Relaxed surfaces of KTiW3N16Si8 (P63/mmc)

Miller indices refer to the conventional cell with roughly a = 5.8 Å, c = 24.1 Å. A slab's termination, or an adsorbate's site, needn't be the most stable one. Unless it was free, the lattice is the bulk crystal's, which may come from another functional.

A (0001) slab (2 K, 32 N, 16 Si, 2 Ti and 6 W atoms), relaxed in r2SCAN with the first 33 atoms held:
58
Lattice="5.8033 0 0 -2.9016 5.0258 0 0 0 37.1353" pbc="T T F"
N 1.454 0.839 12.51
N 4.349 0.839 12.51
N 2.902 3.347 12.51
N 0 3.351 12.537
Si 1.456 0.84 14.205
Si 4.348 0.84 14.205
Si 2.902 3.345 14.205
Si 0 3.351 14.255
N 0 1.667 14.782
N 2.902 1.675 14.773
N -1.458 4.192 14.782
N 1.458 4.192 14.782
K 0 0 17.306
N 1.444 0.833 19.83
N 4.36 0.833 19.83
N 0 3.351 19.839
N 2.902 3.359 19.83
Si 0 1.681 20.406
Si 2.902 1.675 20.357
Si -1.446 4.185 20.406
Si 1.446 4.185 20.406
N 0 1.679 22.101
N 2.902 1.675 22.074
N -1.448 4.186 22.101
N 1.448 4.186 22.101
Ti 0 0 23.331
W -1.447 2.515 23.331
W 1.447 2.515 23.331
W 0 5.021 23.331
N 0 1.679 24.56
N 2.902 1.675 24.587
N -1.448 4.186 24.56
N 1.448 4.186 24.56
N 0 1.674 7.827
N 2.902 1.675 7.818
N -1.452 4.189 7.827
N 1.452 4.189 7.827
Si 1.451 0.838 8.323
Si 4.352 0.838 8.323
Si 2.902 3.35 8.323
Si 0 3.351 8.302
N 0 3.351 10.045
N 1.462 0.844 10.057
N 4.341 0.844 10.057
N 2.902 3.337 10.057
Ti 0 0 11.268
W 2.902 0.009 11.281
W 1.458 2.509 11.281
W 4.345 2.509 11.281
Si 0 1.683 26.245
Si -1.444 4.184 26.245
Si 1.444 4.184 26.245
Si 2.902 1.675 26.296
N 1.443 0.833 26.841
N 4.361 0.833 26.841
N 0 3.351 26.834
N 2.902 3.36 26.841
K 0 0 29.21

A (0001) slab (4 K, 64 N, 32 Si, 4 Ti and 12 W atoms), relaxed in r2SCAN:
116
Lattice="5.8033 0 0 0 10.0516 0 0 0 39.6592" pbc="T T F"
K 0 0.009 8.061
N 1.441 0.841 10.3
N 4.362 0.841 10.3
N 0 3.354 10.301
N 2.902 3.358 10.306
N 1.45 5.878 10.313
N 4.353 5.878 10.313
N 0 8.402 10.306
N 2.902 8.395 10.308
Si 2.902 1.695 10.837
Si 0 6.704 10.838
Si 0 1.704 10.894
Si 1.451 4.201 10.851
Si 4.352 4.201 10.851
Si 2.902 6.706 10.859
Si 1.46 9.219 10.902
Si 4.343 9.219 10.902
N 0 1.684 12.58
N 2.902 1.677 12.55
N 1.444 4.193 12.56
N 4.359 4.193 12.56
N 0 6.721 12.554
N 2.902 6.725 12.566
N 1.453 9.226 12.587
N 4.35 9.226 12.587
Ti 0 0.012 13.816
W 2.902 0.008 13.814
W 1.448 2.528 13.801
W 4.356 2.528 13.801
W 0 5.031 13.794
Ti 2.902 5.036 13.788
W 1.456 7.551 13.807
W 4.347 7.551 13.807
N 0 1.694 15.034
N 1.448 4.199 15.024
N 4.355 4.199 15.024
N 2.902 6.712 15.031
N 1.454 9.222 15.04
N 4.349 9.222 15.04
N 2.902 1.69 15.062
N 0 6.709 15.059
Si 0 1.693 16.729
Si 1.446 4.197 16.721
Si 4.357 4.197 16.721
Si 2.902 6.717 16.727
Si 1.456 9.221 16.735
Si 4.347 9.221 16.735
Si 2.902 1.687 16.779
Si 0 6.711 16.777
N 1.444 0.845 17.308
N 4.36 0.845 17.308
N 0 3.364 17.29
N 2.902 3.372 17.3
N 1.458 5.869 17.302
N 4.345 5.869 17.302
N 0 8.394 17.309
N 2.902 8.385 17.3
K 0 0.002 19.836
K 2.902 5.024 19.823
N 2.902 6.684 22.35
N 0 1.654 22.36
N 2.902 1.662 22.369
N 1.458 4.18 22.352
N 4.345 4.18 22.352
N 0 6.692 22.359
N 1.443 9.208 22.357
N 4.36 9.208 22.357
Si 1.456 0.829 22.939
Si 4.348 0.829 22.939
Si 0 3.339 22.88
Si 2.902 3.333 22.93
Si 1.446 5.856 22.924
Si 4.357 5.856 22.924
Si 0 8.36 22.932
Si 2.902 8.366 22.883
N 1.454 0.827 24.635
N 4.35 0.827 24.635
N 0 3.336 24.598
N 2.902 3.332 24.625
N 1.447 5.855 24.619
N 4.356 5.855 24.619
N 0 8.365 24.628
N 2.902 8.369 24.6
W 0 5.018 25.845
Ti 2.902 5.014 25.844
W 1.454 2.498 25.858
W 4.349 2.498 25.858
W 1.446 7.526 25.852
W 4.358 7.526 25.852
Ti 0 10.041 25.871
W 2.902 10.047 25.865
N 1.457 0.832 27.1
N 4.346 0.832 27.1
N 0 3.348 27.109
N 2.902 3.342 27.079
N 1.448 5.852 27.073
N 4.355 5.852 27.073
N 0 8.352 27.093
N 2.902 8.356 27.105
Si 1.45 0.825 28.808
Si 4.353 0.825 28.808
Si 0 3.331 28.822
Si 2.902 3.322 28.765
Si 1.441 5.859 28.758
Si 4.362 5.859 28.758
Si 0 8.372 28.8
Si 2.902 8.374 28.822
N 1.451 9.2 29.346
N 4.352 9.2 29.346
N 0 1.668 29.353
N 2.902 1.672 29.359
N 1.46 4.185 29.359
N 4.343 4.185 29.359
N 0 6.682 29.351
N 2.902 6.675 29.353
K 2.902 5.017 31.598

A (0001) slab with O added as an adsorbate (4 K, 64 N, 1 O, 32 Si, 4 Ti and 12 W atoms), relaxed in r2SCAN with the first 99 atoms held:
117
Lattice="5.8033 0 0 0 10.0516 0 0 0 39.6592" pbc="T T F"
K 0 0.013 6.811
N 1.441 0.842 9.049
N 4.362 0.842 9.049
N 0 3.355 9.05
N 2.902 3.358 9.056
N 1.45 5.878 9.062
N 4.353 5.878 9.062
N 0 8.403 9.055
N 2.902 8.396 9.057
Si 0 1.705 9.643
Si 2.902 1.695 9.587
Si 1.451 4.202 9.6
Si 4.352 4.202 9.6
Si 0 6.705 9.587
Si 2.902 6.707 9.609
Si 1.46 9.219 9.651
Si 4.343 9.219 9.651
N 0 1.685 11.329
N 2.902 1.678 11.3
N 1.444 4.194 11.309
N 4.359 4.194 11.309
N 0 6.722 11.303
N 2.902 6.726 11.316
N 1.453 9.226 11.336
N 4.35 9.226 11.336
W 0 5.031 12.543
Ti 2.902 5.037 12.538
Ti 0 0.012 12.565
W 2.902 0.008 12.563
W 1.448 2.529 12.55
W 4.356 2.529 12.55
W 1.456 7.552 12.557
W 4.347 7.552 12.557
N 0 1.695 13.783
N 2.902 1.691 13.811
N 1.448 4.199 13.774
N 4.355 4.199 13.774
N 0 6.709 13.808
N 2.902 6.713 13.78
N 1.454 9.223 13.789
N 4.349 9.223 13.789
Si 0 1.694 15.478
Si 2.902 1.688 15.528
Si 1.446 4.198 15.47
Si 4.357 4.198 15.47
Si 0 6.712 15.526
Si 2.902 6.718 15.476
Si 1.456 9.222 15.484
Si 4.347 9.222 15.484
N 0 3.365 16.04
N 2.902 3.373 16.049
N 2.902 8.386 16.049
N 1.444 0.846 16.057
N 4.36 0.846 16.057
N 1.458 5.87 16.051
N 4.345 5.87 16.051
N 0 8.395 16.058
K 0 0.002 18.585
K 2.902 5.024 18.574
N 0 1.653 21.11
N 2.902 1.661 21.12
N 1.458 4.18 21.103
N 4.345 4.18 21.103
N 0 6.691 21.111
N 2.902 6.683 21.101
N 1.443 9.207 21.108
N 4.36 9.207 21.108
Si 0 3.338 21.631
Si 2.902 8.366 21.634
Si 1.456 0.828 21.689
Si 4.347 0.828 21.689
Si 2.902 3.332 21.681
Si 1.446 5.855 21.675
Si 4.357 5.855 21.675
Si 0 8.36 21.683
N 0 3.335 23.348
N 1.454 0.826 23.386
N 4.35 0.826 23.386
N 2.902 3.331 23.376
N 1.447 5.855 23.37
N 4.356 5.855 23.37
N 0 8.365 23.379
N 2.902 8.368 23.351
W 1.454 2.497 24.609
W 4.349 2.497 24.609
W 0 5.017 24.596
Ti 2.902 5.014 24.594
W 1.445 7.526 24.603
W 4.358 7.526 24.603
Ti 0 10.04 24.622
W 2.902 10.046 24.616
N 2.902 3.341 25.83
N 1.448 5.851 25.823
N 4.355 5.851 25.823
N 0 8.351 25.844
N 1.457 0.832 25.85
N 4.346 0.832 25.85
N 0 3.348 25.86
N 2.902 8.355 25.856
Si 4.356 5.861 27.547
Si 1.453 0.825 27.588
Si 4.355 0.825 27.583
Si 0.022 3.369 27.612
Si 2.882 3.372 27.579
Si 0.013 8.331 27.581
Si 2.897 8.331 27.607
N 0 1.67 28.071
N 2.905 1.673 28.068
N 4.352 4.192 28.088
N 5.781 6.687 28.142
N 1.454 9.195 28.078
N 4.357 9.198 28.065
N 1.455 4.162 28.152
N 2.94 6.69 28.157
Si 1.456 5.854 28.776
O 1.442 5.887 30.343
K 4.374 6.068 30.78

A (0001) slab with O added as an adsorbate (4 K, 64 N, 1 O, 32 Si, 4 Ti and 12 W atoms), relaxed in r2SCAN with the first 99 atoms held:
117
Lattice="5.8033 0 0 0 10.0516 0 0 0 39.6592" pbc="T T F"
K 0 0.013 6.811
N 1.441 0.842 9.049
N 4.362 0.842 9.049
N 0 3.355 9.05
N 2.902 3.358 9.056
N 1.45 5.878 9.062
N 4.353 5.878 9.062
N 0 8.403 9.055
N 2.902 8.396 9.057
Si 0 1.705 9.643
Si 2.902 1.695 9.587
Si 1.451 4.202 9.6
Si 4.352 4.202 9.6
Si 0 6.705 9.587
Si 2.902 6.707 9.609
Si 1.46 9.219 9.651
Si 4.343 9.219 9.651
N 0 1.685 11.329
N 2.902 1.678 11.3
N 1.444 4.194 11.309
N 4.359 4.194 11.309
N 0 6.722 11.303
N 2.902 6.726 11.316
N 1.453 9.226 11.336
N 4.35 9.226 11.336
W 0 5.031 12.543
Ti 2.902 5.037 12.538
Ti 0 0.012 12.565
W 2.902 0.008 12.563
W 1.448 2.529 12.55
W 4.356 2.529 12.55
W 1.456 7.552 12.557
W 4.347 7.552 12.557
N 0 1.695 13.783
N 2.902 1.691 13.811
N 1.448 4.199 13.774
N 4.355 4.199 13.774
N 0 6.709 13.808
N 2.902 6.713 13.78
N 1.454 9.223 13.789
N 4.349 9.223 13.789
Si 0 1.694 15.478
Si 2.902 1.688 15.528
Si 1.446 4.198 15.47
Si 4.357 4.198 15.47
Si 0 6.712 15.526
Si 2.902 6.718 15.476
Si 1.456 9.222 15.484
Si 4.347 9.222 15.484
N 0 3.365 16.04
N 2.902 3.373 16.049
N 2.902 8.386 16.049
N 1.444 0.846 16.057
N 4.36 0.846 16.057
N 1.458 5.87 16.051
N 4.345 5.87 16.051
N 0 8.395 16.058
K 0 0.002 18.585
K 2.902 5.024 18.574
N 0 1.653 21.11
N 2.902 1.661 21.12
N 1.458 4.18 21.103
N 4.345 4.18 21.103
N 0 6.691 21.111
N 2.902 6.683 21.101
N 1.443 9.207 21.108
N 4.36 9.207 21.108
Si 0 3.338 21.631
Si 2.902 8.366 21.634
Si 1.456 0.828 21.689
Si 4.347 0.828 21.689
Si 2.902 3.332 21.681
Si 1.446 5.855 21.675
Si 4.357 5.855 21.675
Si 0 8.36 21.683
N 0 3.335 23.348
N 1.454 0.826 23.386
N 4.35 0.826 23.386
N 2.902 3.331 23.376
N 1.447 5.855 23.37
N 4.356 5.855 23.37
N 0 8.365 23.379
N 2.902 8.368 23.351
W 1.454 2.497 24.609
W 4.349 2.497 24.609
W 0 5.017 24.596
Ti 2.902 5.014 24.594
W 1.445 7.526 24.603
W 4.358 7.526 24.603
Ti 0 10.04 24.622
W 2.902 10.046 24.616
N 2.902 3.341 25.83
N 1.448 5.851 25.823
N 4.355 5.851 25.823
N 0 8.351 25.844
N 1.457 0.832 25.85
N 4.346 0.832 25.85
N 0 3.348 25.86
N 2.902 8.355 25.856
Si 1.429 0.858 27.595
Si 4.374 0.858 27.595
Si 2.902 3.35 27.555
Si 1.443 5.814 27.571
Si 4.361 5.814 27.571
Si 0 8.362 27.582
Si 2.902 8.362 27.599
N 2.902 1.68 28.099
N 1.481 4.178 28.145
N 4.322 4.178 28.145
N 0 6.677 28.067
N 2.902 6.68 28.052
N 1.452 9.207 28.067
N 4.351 9.207 28.067
N 0 1.651 28.154
Si 0 3.346 28.776
O 0 3.386 30.343
K 2.902 3.589 30.781

A (0001) slab (4 K, 64 N, 32 Si, 4 Ti and 12 W atoms), relaxed in r2SCAN with the first 99 atoms held:
116
Lattice="5.8033 0 0 0 10.0516 0 0 0 39.6592" pbc="T T F"
K 0 0.013 6.811
N 1.441 0.842 9.049
N 4.362 0.842 9.049
N 0 3.355 9.05
N 2.902 3.358 9.056
N 1.45 5.878 9.062
N 4.353 5.878 9.062
N 0 8.403 9.055
N 2.902 8.396 9.057
Si 0 1.705 9.643
Si 2.902 1.695 9.587
Si 1.451 4.202 9.6
Si 4.352 4.202 9.6
Si 0 6.705 9.587
Si 2.902 6.707 9.609
Si 1.46 9.219 9.651
Si 4.343 9.219 9.651
N 0 1.685 11.329
N 2.902 1.678 11.3
N 1.444 4.194 11.309
N 4.359 4.194 11.309
N 0 6.722 11.303
N 2.902 6.726 11.316
N 1.453 9.226 11.336
N 4.35 9.226 11.336
W 0 5.031 12.543
Ti 2.902 5.037 12.538
Ti 0 0.012 12.565
W 2.902 0.008 12.563
W 1.448 2.529 12.55
W 4.356 2.529 12.55
W 1.456 7.552 12.557
W 4.347 7.552 12.557
N 0 1.695 13.783
N 2.902 1.691 13.811
N 1.448 4.199 13.774
N 4.355 4.199 13.774
N 0 6.709 13.808
N 2.902 6.713 13.78
N 1.454 9.223 13.789
N 4.349 9.223 13.789
Si 0 1.694 15.478
Si 2.902 1.688 15.528
Si 1.446 4.198 15.47
Si 4.357 4.198 15.47
Si 0 6.712 15.526
Si 2.902 6.718 15.476
Si 1.456 9.222 15.484
Si 4.347 9.222 15.484
N 0 3.365 16.04
N 2.902 3.373 16.049
N 2.902 8.386 16.049
N 1.444 0.846 16.057
N 4.36 0.846 16.057
N 1.458 5.87 16.051
N 4.345 5.87 16.051
N 0 8.395 16.058
K 0 0.002 18.585
K 2.902 5.024 18.574
N 0 1.653 21.11
N 2.902 1.661 21.12
N 1.458 4.18 21.103
N 4.345 4.18 21.103
N 0 6.691 21.111
N 2.902 6.683 21.101
N 1.443 9.207 21.108
N 4.36 9.207 21.108
Si 0 3.338 21.631
Si 2.902 8.366 21.634
Si 1.456 0.828 21.689
Si 4.347 0.828 21.689
Si 2.902 3.332 21.681
Si 1.446 5.855 21.675
Si 4.357 5.855 21.675
Si 0 8.36 21.683
N 0 3.335 23.348
N 1.454 0.826 23.386
N 4.35 0.826 23.386
N 2.902 3.331 23.376
N 1.447 5.855 23.37
N 4.356 5.855 23.37
N 0 8.365 23.379
N 2.902 8.368 23.351
W 1.454 2.497 24.609
W 4.349 2.497 24.609
W 0 5.017 24.596
Ti 2.902 5.014 24.594
W 1.445 7.526 24.603
W 4.358 7.526 24.603
Ti 0 10.04 24.622
W 2.902 10.046 24.616
N 2.902 3.341 25.83
N 1.448 5.851 25.823
N 4.355 5.851 25.823
N 0 8.351 25.844
N 1.457 0.832 25.85
N 4.346 0.832 25.85
N 0 3.348 25.86
N 2.902 8.355 25.856
Si 2.901 3.337 27.542
Si 1.451 5.841 27.531
Si 4.353 5.834 27.509
Si 0.009 8.37 27.525
Si 2.892 8.371 27.547
Si 1.451 0.837 27.557
Si 4.352 0.837 27.557
Si 0.001 3.338 27.577
N 2.902 1.666 28.106
N 5.803 1.664 28.102
N 1.453 4.181 28.091
N 4.351 4.182 28.092
N 2.91 6.692 28.107
N 5.795 6.691 28.115
N 1.45 9.198 28.107
N 4.352 9.189 28.118
K 4.377 7.483 30.359
